Relaxed surfaces of Ba3Ge5Si (P31m)

Miller indices refer to the conventional cell with roughly a = 7.3 Å, c = 5.4 Å. A slab's termination, or an adsorbate's site, needn't be the most stable one. Unless it was free, the lattice is the bulk crystal's, which may come from another functional.

A (11-21) slab (12 Ba, 20 Ge and 4 Si atoms), relaxed in r2SCAN+rVV10 with the first 18 atoms held:
36
Lattice="9.0167 0 0 0.2525 9.0132 0 0 0 25.3618" pbc="T T F"
Ge 8.421 2.302 10.945
Ge 5.458 5.308 10.903
Ge 2.537 8.353 10.945
Ba 5.111 2.057 11.183
Ba 2.2 5.052 11.183
Ba 8.295 8.066 11.194
Ge 7.958 4.815 11.424
Ge 5.036 7.82 11.424
Si 1.829 1.778 11.455
Ge 2.284 2.221 13.907
Ge 8.38 5.267 13.949
Ge 5.499 8.229 13.949
Ba 8.043 1.965 14.187
Ba 5.121 4.98 14.197
Ba 2.19 7.984 14.187
Ge 4.784 1.729 14.427
Ge 1.862 4.733 14.427
Si 7.924 7.705 14.459
Ge 5.416 2.401 7.853
Ge 2.551 5.347 7.853
Ge 8.57 8.333 7.877
Ba 2.041 1.985 8.122
Ba 8.132 4.993 8.087
Ba 5.219 7.989 8.087
Ge 7.784 1.724 8.488
Ge 1.941 7.732 8.488
Si 4.788 4.656 8.599
Ge 8.575 8.338 16.795
Ge 5.374 2.347 16.886
Ge 2.496 5.306 16.886
Ba 2.098 2.04 17.264
Ba 8.189 5.047 17.29
Ba 5.275 8.044 17.29
Ge 7.742 1.686 17.519
Si 4.816 4.683 17.46
Ge 1.902 7.692 17.519

A (2-1-11) slab (12 Ba, 20 Ge and 4 Si atoms), relaxed in r2SCAN+rVV10 with the first 18 atoms held:
36
Lattice="9.0167 0 0 0.2525 9.0132 0 0 0 26.3481" pbc="T T F"
Si 1.345 1.308 10.935
Ge 7.407 4.28 10.903
Ge 4.486 7.284 10.903
Ba 5.118 2.065 11.671
Ba 2.207 5.059 11.671
Ba 8.302 8.073 11.661
Ge 8.946 2.813 12.399
Ge 5.984 5.818 12.442
Ge 3.062 8.864 12.399
Ge 7.407 1.357 13.907
Si 4.519 4.394 13.938
Ge 1.564 7.366 13.907
Ba 2.207 2.146 14.664
Ba 8.292 5.151 14.674
Ba 5.381 8.145 14.674
Ge 5.984 2.937 15.403
Ge 3.103 5.899 15.403
Ge 9.157 8.905 15.445
Ge 4.601 1.56 8.09
Ge 1.688 4.556 8.09
Si 7.827 7.611 8.218
Ba 8.183 2.082 8.55
Ba 5.25 5.105 8.534
Ba 2.31 8.121 8.55
Ge 2.716 2.641 9.385
Ge 8.822 5.689 9.355
Ge 5.934 8.659 9.355
Ge 4.545 1.501 16.931
Ge 1.628 4.501 16.931
Si 7.799 7.584 17.012
Ba 8.157 2.111 17.79
Ba 5.235 5.091 17.788
Ba 2.339 8.095 17.79
Ge 8.76 5.669 18.186
Ge 5.912 8.598 18.186
Ge 2.707 2.632 18.258

A (10-10) slab (6 Ba, 10 Ge and 2 Si atoms), relaxed in r2SCAN+rVV10:
18
Lattice="5.3496 0 0 0 7.2583 0 0 0 26.2765" pbc="T T F"
Ba 0.025 1.21 7.664
Ge 2.612 3.626 7.782
Ge 2.702 6.096 7.85
Ba 5.341 4.838 9.826
Ge 2.94 2.412 9.973
Si 2.469 7.219 9.994
Ba 0.003 1.204 12.032
Ge 2.205 3.629 12.097
Ge 3.121 6.056 12.085
Ge 2.205 0 14.179
Ge 3.121 2.427 14.191
Ba 0.003 4.833 14.245
Si 2.469 3.59 16.282
Ge 2.94 6.041 16.303
Ba 5.341 1.209 16.451
Ge 2.702 2.467 18.427
Ge 2.612 7.255 18.495
Ba 0.025 4.839 18.612

A (3-1-21) slab (15 Ba, 25 Ge and 5 Si atoms), relaxed in r2SCAN+rVV10 with the first 17 atoms held:
45
Lattice="9.0167 0 0 3.4264 12.4666 0 0 0 27.0043" pbc="T T F"
Ge 7.659 11.088 11.519
Ge 8.946 3.389 11.877
Ba 11.476 12.036 12.064
Ge 10.581 8.172 12.243
Ge 2.81 0.514 12.59
Ba 5.381 9.112 12.8
Si 4.519 5.295 12.989
Ge 9.157 10.035 13.365
Ba 8.292 6.207 13.522
Ge 7.407 2.34 13.69
Ge 3.103 7.108 14.048
Ba 2.207 3.288 14.235
Ge 4.738 11.89 14.414
Ge 5.984 4.233 14.762
Ba 5.128 0.365 14.972
Si 7.693 9.014 15.161
Ge 8.905 1.288 15.536
Ge 4.621 1.188 8.061
Ba 8.123 1.948 8.426
Ge 2.587 2.345 8.83
Si 11.077 10.858 8.879
Ba 5.48 11.356 9.017
Ge 4.895 7.803 9.464
Ge 9.048 11.967 9.621
Ba 8.41 8.388 9.756
Ge 7.702 4.79 10.079
Ge 2.937 9.106 10.336
Ba 2.364 5.412 10.364
Si 1.443 1.652 10.872
Ba 5.177 2.598 11.228
Ge 5.917 6.246 11.173
Ba 11.409 9.795 15.802
Ge 10.622 6.102 15.865
Ge 6.183 10.745 16.17
Ge 4.613 3.306 16.681
Ba 5.227 6.998 16.689
Ge 8.841 7.62 16.903
Ba 8.16 4.006 17.269
Si 7.576 0.423 17.387
Ge 2.677 4.591 17.591
Ba 2.092 1.036 18.021
Ge 5.575 1.549 18.22
Ge 4.951 10.037 18.267
Ba 8.489 10.434 18.621
Ge 11.924 11.256 18.919

A (21-32) slab (18 Ba, 30 Ge and 6 Si atoms), relaxed in r2SCAN+rVV10 with the first 21 atoms held:
54
Lattice="9.0167 0 0 -2.6689 15.239 0 0 0 26.1476" pbc="T T F"
Ge -0.637 8.722 11.127
Ge -1.059 11.288 11.142
Ba 5.121 8.527 11.453
Ge 1.862 8.342 11.735
Ge 2.326 5.784 11.761
Ba 8.033 5.591 12.043
Ge 5.206 2.88 12.345
Si 4.75 5.371 12.364
Ba 1.947 2.648 12.645
Ge 7.705 2.451 12.919
Ge 5.458 15.125 12.904
Ba 2.2 14.929 13.229
Ge -0.596 12.187 13.537
Ge -1.059 14.745 13.511
Ba 5.111 11.994 13.819
Ge 2.284 9.283 14.121
Si 1.829 11.774 14.14
Ba -0.974 9.05 14.421
Ge 5.206 6.289 14.68
Ge 4.784 8.854 14.695
Ba 1.947 6.093 15.005
Ba -1.359 10.664 7.978
Ge 5.476 8.161 8.163
Ba 2.004 7.806 8.525
Ge 4.479 10.367 8.589
Ge -0.688 5.27 8.717
Si -1.249 7.638 8.93
Ba 4.957 4.917 9.064
Ge 2.243 2.306 9.281
Ge 1.693 4.752 9.443
Ba 7.898 2.038 9.606
Ge 2.548 14.61 9.877
Ge 4.611 1.823 10.049
Ba -0.841 14.442 10.255
Ge 5.489 11.735 10.486
Si 4.841 14.167 10.625
Ba 2.165 11.471 10.854
Ge 7.668 5.862 15.302
Ge 8.222 3.339 15.36
Ba 4.965 3.14 15.693
Ge 2.193 0.487 15.9
Si 1.597 2.937 15.945
Ba 7.926 0.249 16.312
Ge 2.469 12.78 16.349
Ge 1.914 15.223 16.575
Ba -0.822 12.595 16.86
Ge 5.401 9.827 17.01
Ge 4.833 12.29 17.154
Ge -0.589 7.055 17.409
Ba 2.119 9.682 17.473
Si -1.31 9.316 17.716
Ge 2.543 4.238 17.78
Ba 5.146 6.687 17.978
Ge 1.645 6.392 18.354

A (21-31) slab (15 Ba, 25 Ge and 5 Si atoms), relaxed in r2SCAN+rVV10 with the first 15 atoms held:
45
Lattice="9.0167 0 0 -3.4264 12.4666 0 0 0 26.2683" pbc="T T F"
Ge -1.142 10.484 11.468
Ba 4.616 10.8 11.678
Ge 1.357 11.088 11.854
Ge 4.953 7.539 12.243
Ba 1.695 7.877 12.415
Ge -1.564 8.172 12.578
Ge 2.073 4.664 12.956
Ba -1.237 4.958 13.128
Si 4.498 5.295 13.325
Ge 8.127 1.737 13.639
Ba 4.869 2.053 13.85
Ge 1.61 2.34 14.026
Ge 1.779 11.258 14.414
Ba -1.479 11.596 14.586
Ge 4.279 11.89 14.749
Ge -1.028 12.4 7.722
Ba 7.964 0.776 8.025
Ge 4.47 1.1 8.353
Ge 4.958 9.768 8.509
Ba 1.562 10.159 8.692
Ge 1.918 6.867 9.248
Si -1.894 10.652 9.155
Ba -1.419 7.256 9.38
Ge 4.321 7.572 9.682
Ge -0.954 3.81 9.907
Ba 4.66 4.258 9.983
Ge 1.399 4.689 10.405
Ge 5.273 0.868 10.724
Ba 1.857 1.407 10.84
Si 7.57 1.754 11.209
Ge -1.009 8.237 15.084
Ba 4.701 8.516 15.416
Si 1.303 9.1 15.55
Ge 5.19 5.186 15.756
Ba 1.903 5.668 16.288
Ge -1.516 6.087 16.387
Ge 2.234 2.307 16.579
Ba 7.975 2.673 16.851
Ge 4.617 3.083 17.023
Ge 5.013 11.802 17.174
Ba 1.578 12.229 17.573
Si 1.639 0.17 17.703
Ge 2.068 8.813 17.834
Ba -1.418 9.194 18.261
Ge 4.143 9.901 18.562

A (3-1-22) slab (18 Ba, 30 Ge and 6 Si atoms), relaxed in r2SCAN+rVV10 with the first 23 atoms held:
54
Lattice="9.0167 0 0 2.6689 15.239 0 0 0 27.0433" pbc="T T F"
Ge 9.128 5.717 11.454
Ge 7.453 13.299 11.453
Ba 9.731 10.966 11.767
Ge 2.992 8.621 12.038
Si 7.672 1.032 12.082
Ba 3.636 13.923 12.351
Ge 1.61 3.951 12.637
Ge 5.955 11.559 12.672
Ba 3.898 1.628 12.953
Ge 4.531 6.897 13.229
Ge 8.876 14.553 13.231
Ba 6.81 4.563 13.543
Ge 9.087 2.218 13.814
Si 7.419 9.868 13.859
Ba 9.731 7.521 14.127
Ge 3.033 5.156 14.448
Ge 10.374 12.788 14.413
Ba 3.646 10.465 14.729
Ge 1.61 0.494 15.005
Ge 5.955 8.15 15.007
Ba 6.557 13.4 15.319
Si 4.498 3.465 15.635
Ge 8.835 11.055 15.591
Ba 3.241 8.949 8.149
Ge 10.083 11.346 8.348
Ba 6.657 11.749 8.774
Si 4.114 14.222 8.891
Ge 9.086 9.178 9.043
Ge 4.421 1.848 9.336
Ba 9.612 14.647 9.31
Ge 3.131 12.102 9.579
Ba 0.834 2.317 9.91
Ge 7.341 4.736 9.868
Ge 6.021 14.969 10.196
Si 1.471 7.499 10.29
Ba 3.835 5.136 10.567
Ge 6.323 2.634 10.798
Ge 4.507 10.353 10.841
Ba 6.801 8.026 11.135
Ba 6.834 1.1 16.024
Ge 7.369 6.454 16.248
Ge 2.831 14.006 16.247
Ba 0.78 3.929 16.574
Ge 3.114 1.63 16.844
Ge 10.27 9.402 16.871
Ge 6.273 4.363 17.106
Ba 3.782 6.806 17.177
Si 4.168 12.316 17.461
Ge 9.251 7.266 17.736
Ba 6.733 9.724 17.812
Ge 7.183 15.136 18.078
Ge 3.214 10.215 18.212
Ba 9.718 12.699 18.358
Ge 6.194 12.996 18.621

A (21-32) slab (18 Ba, 30 Ge and 6 Si atoms), relaxed in r2SCAN+rVV10 with the first 21 atoms held:
54
Lattice="9.0167 0 0 -2.6689 15.239 0 0 0 26.1759" pbc="T T F"
Ba -0.722 10.96 11.171
Ge 5.499 8.218 11.479
Ge 5.036 10.776 11.453
Ba 2.19 8.025 11.761
Ge -0.637 5.314 12.063
Si -1.093 7.805 12.082
Ba 5.121 5.081 12.363
Ge 2.284 2.32 12.622
Ge 1.862 4.885 12.637
Ba 8.043 2.124 12.947
Ge 4.784 1.94 13.229
Ge 2.578 14.621 13.256
Ba -0.732 14.428 13.537
Ge 5.458 11.717 13.839
Si 5.003 14.208 13.859
Ba 2.2 11.484 14.139
Ge -0.637 8.722 14.398
Ge -1.059 11.288 14.413
Ba 5.121 8.527 14.723
Ge 2.326 5.784 15.032
Ge 1.862 8.342 15.005
Ge -0.339 10.668 7.83
Ba 5.091 10.371 8.168
Ge -1.321 12.797 8.338
Ge 2.515 7.784 8.406
Ba -0.903 7.396 8.753
Si 1.778 10.012 8.852
Ge 5.391 4.769 9.044
Ge 4.876 7.24 9.161
Ba 2.049 4.469 9.312
Ge 8.384 1.845 9.594
Ge 7.789 4.291 9.744
Ba 4.97 1.582 9.845
Ge -0.397 14.158 10.257
Si 1.647 1.358 10.363
Ba 5.292 13.925 10.491
Ge 2.592 11.216 10.82
Ge 2.067 13.739 10.807
Ba -0.927 5.591 15.345
Ge 5.347 2.916 15.644
Si 4.721 5.361 15.724
Ba 2.059 2.625 15.896
Ge 8.323 0.006 16.043
Ge 7.753 2.456 16.292
Ba 2.355 15.025 16.571
Ge -0.429 12.317 16.734
Ge -1.029 14.751 16.911
Ba 5.276 12.16 17.157
Ge 2.418 9.442 17.355
Si 1.902 11.832 17.408
Ge 5.761 6.686 17.511
Ba -0.8 9.256 17.617
Ge 4.827 8.903 18.029
Ba 2.604 6.414 18.21

A (10-11) slab (9 Ba, 15 Ge and 3 Si atoms), relaxed in r2SCAN+rVV10 with the first 11 atoms held:
27
Lattice="7.2583 0 0 3.6292 8.2541 0 0 0 27.6562" pbc="T T F"
Ge 1.193 0.447 11.608
Ba 2.411 3.471 11.974
Ge 3.629 6.496 12.295
Ge 8.451 7.061 13.004
Ba 6.053 1.881 13.327
Si 7.258 4.937 13.696
Ge 4.873 5.488 14.343
Ba 2.424 0.274 14.695
Ge 3.629 3.304 15.011
Ge 8.451 3.914 15.682
Ba 9.669 6.938 16.048
Ba 2.525 0.668 7.972
Ge 3.65 3.559 8.632
Ge 8.443 3.604 8.889
Ba 9.745 6.725 9.335
Si 7.256 1.566 9.623
Ge 4.854 1.991 10.245
Ba 6.048 5.073 10.625
Ge 7.256 8.087 10.904
Ge 7.248 1.733 16.362
Ge 4.804 2.255 17.129
Ba 5.999 5.294 17.481
Si 3.585 0.196 17.791
Ge 1.17 0.548 18.33
Ba 2.334 3.562 18.858
Ge 3.55 6.821 19.212
Ge 8.413 6.863 19.197

A (0001) slab (18 Ba, 30 Ge and 6 Si atoms), relaxed in r2SCAN+rVV10 with the first 24 atoms held:
54
Lattice="7.2583 0 0 0 12.5718 0 0 0 31.8488" pbc="T T F"
Ba 2.411 0 13.25
Ba 6.053 2.088 13.25
Ba 2.424 4.198 13.25
Ba 6.04 6.286 13.25
Ba 2.424 8.374 13.25
Ba 6.053 10.484 13.25
Si 0 0 15.511
Ge 3.629 2.095 15.454
Ge 0 4.191 15.454
Si 3.629 6.286 15.511
Ge 0 8.381 15.454
Ge 3.629 10.476 15.454
Ge 4.873 0 16.361
Ge 1.193 2.066 16.361
Ge 4.822 4.22 16.361
Ge 1.244 6.286 16.361
Ge 4.822 8.352 16.361
Ge 1.193 10.506 16.361
Ba 2.411 0 18.599
Ba 6.053 2.088 18.599
Ba 2.424 4.198 18.599
Ba 6.04 6.286 18.599
Ba 2.424 8.374 18.599
Ba 6.053 10.484 18.599
Ba 6.099 2.24 8.221
Ba 2.446 8.074 8.184
Ba 6.122 10.532 8.181
Ge 3.519 2.11 9.947
Ge 3.559 10.531 9.989
Ge 0.056 4.324 10.054
Ge 7.197 8.275 10.088
Si 0.039 0.036 10.19
Si 3.696 6.191 10.202
Ge 4.85 0.033 10.969
Ge 1.182 2.122 11.019
Ge 4.852 4.152 11.038
Ge 4.776 8.36 11.007
Ge 1.174 10.473 10.982
Ge 1.287 6.3 11.073
Ge 0.029 4.217 20.842
Ge 7.198 8.367 20.766
Ge 3.602 10.537 20.77
Si 0.012 12.526 20.843
Ge 3.635 2.058 20.853
Si 3.678 6.296 20.867
Ge 1.121 2.02 21.747
Ge 1.314 6.389 21.726
Ge 1.131 10.394 21.734
Ge 4.881 4.179 21.774
Ge 4.726 8.472 21.752
Ge 4.98 12.557 21.848
Ba 6.077 6.52 23.643
Ba 2.438 12.37 23.626
Ba 2.392 4.147 23.656

A (21-31) slab (15 Ba, 25 Ge and 5 Si atoms), relaxed in r2SCAN+rVV10 with the first 16 atoms held:
45
Lattice="9.0167 0 0 -3.4264 12.4666 0 0 0 26.2785" pbc="T T F"
Ge 4.953 7.539 11.529
Ba 1.695 7.877 11.701
Ge -1.564 8.172 11.865
Ge 2.073 4.664 12.243
Ba -1.237 4.958 12.415
Si 4.498 5.295 12.611
Ge 8.127 1.737 12.926
Ba 4.869 2.053 13.136
Ge 1.61 2.34 13.312
Ge 1.779 11.258 13.7
Ba -1.479 11.596 13.872
Ge 4.279 11.89 14.036
Ge -1.101 8.383 14.414
Ba 4.606 8.677 14.586
Si 1.324 9.014 14.783
Ge 4.953 5.455 15.097
Ge 5.112 9.609 7.719
Ba 1.614 10.32 8.012
Si -1.863 10.623 8.423
Ge 1.971 6.856 8.516
Ba -1.38 7.237 8.705
Ge 4.241 7.701 9.102
Ge -0.976 3.853 9.253
Ba 4.669 4.354 9.432
Ge 1.401 4.661 9.707
Ge 5.222 0.922 9.884
Ba 1.729 1.334 9.966
Si 7.405 1.885 10.531
Ge -1.144 10.427 10.732
Ba 4.532 10.96 10.85
Ge 1.271 11.236 11.187
Ba 1.718 5.623 15.429
Ge -1.606 6.138 15.539
Ge 2.236 2.298 15.865
Ba 7.977 2.778 16.32
Ge 4.571 3.215 16.371
Ge 4.942 11.916 16.568
Ba 1.612 12.264 16.881
Si 1.673 0.194 16.985
Ge 2.059 8.873 17.111
Ba -1.356 9.345 17.569
Ge 4.298 9.749 17.773
Ge -0.888 5.945 17.943
Ba 4.663 6.256 18.281
Ge 1.209 7.031 18.576

A (20-21) slab (12 Ba, 20 Ge and 4 Si atoms), relaxed in r2SCAN+rVV10 with the first 14 atoms held:
36
Lattice="7.2583 0 0 3.6292 12.4091 0 0 0 26.4198" pbc="T T F"
Ba 2.411 0.005 11.3
Ge 7.258 8.641 11.513
Ge 4.822 9.438 11.947
Ba 6.053 5.675 12.209
Si 7.258 1.955 12.445
Ge 4.873 2.688 12.876
Ba 9.682 11.357 13.1
Ge 3.629 7.58 13.32
Ge 8.451 8.347 13.804
Ba 2.411 4.618 14.01
Ge 3.629 0.845 14.223
Ge 1.193 1.641 14.657
Ba 6.053 10.288 14.919
Si 7.258 6.567 15.155
Ge 7.254 11.402 8.176
Ge 4.835 11.35 8.259
Ba 6.132 8.085 8.47
Ba 6.108 1.306 9.135
Ge 7.266 4.685 9.098
Ge 4.868 4.795 9.177
Si 3.67 9.895 9.812
Ge 8.502 10.342 10.078
Ba 2.444 6.781 10.287
Ge 3.666 3.084 10.598
Ge 1.197 3.659 11.064
Ge 4.834 7.082 15.495
Ba 5.987 3.469 15.904
Ge 3.634 12.203 16.08
Ge 4.806 0.397 16.566
Ba 9.666 9.018 16.809
Ge 3.617 5.593 17.178
Ge 8.389 5.782 17.2
Ba 2.294 2.053 17.675
Si 7.235 11.118 17.9
Ge 4.879 11.156 18.033
Ba 6.048 7.835 18.417
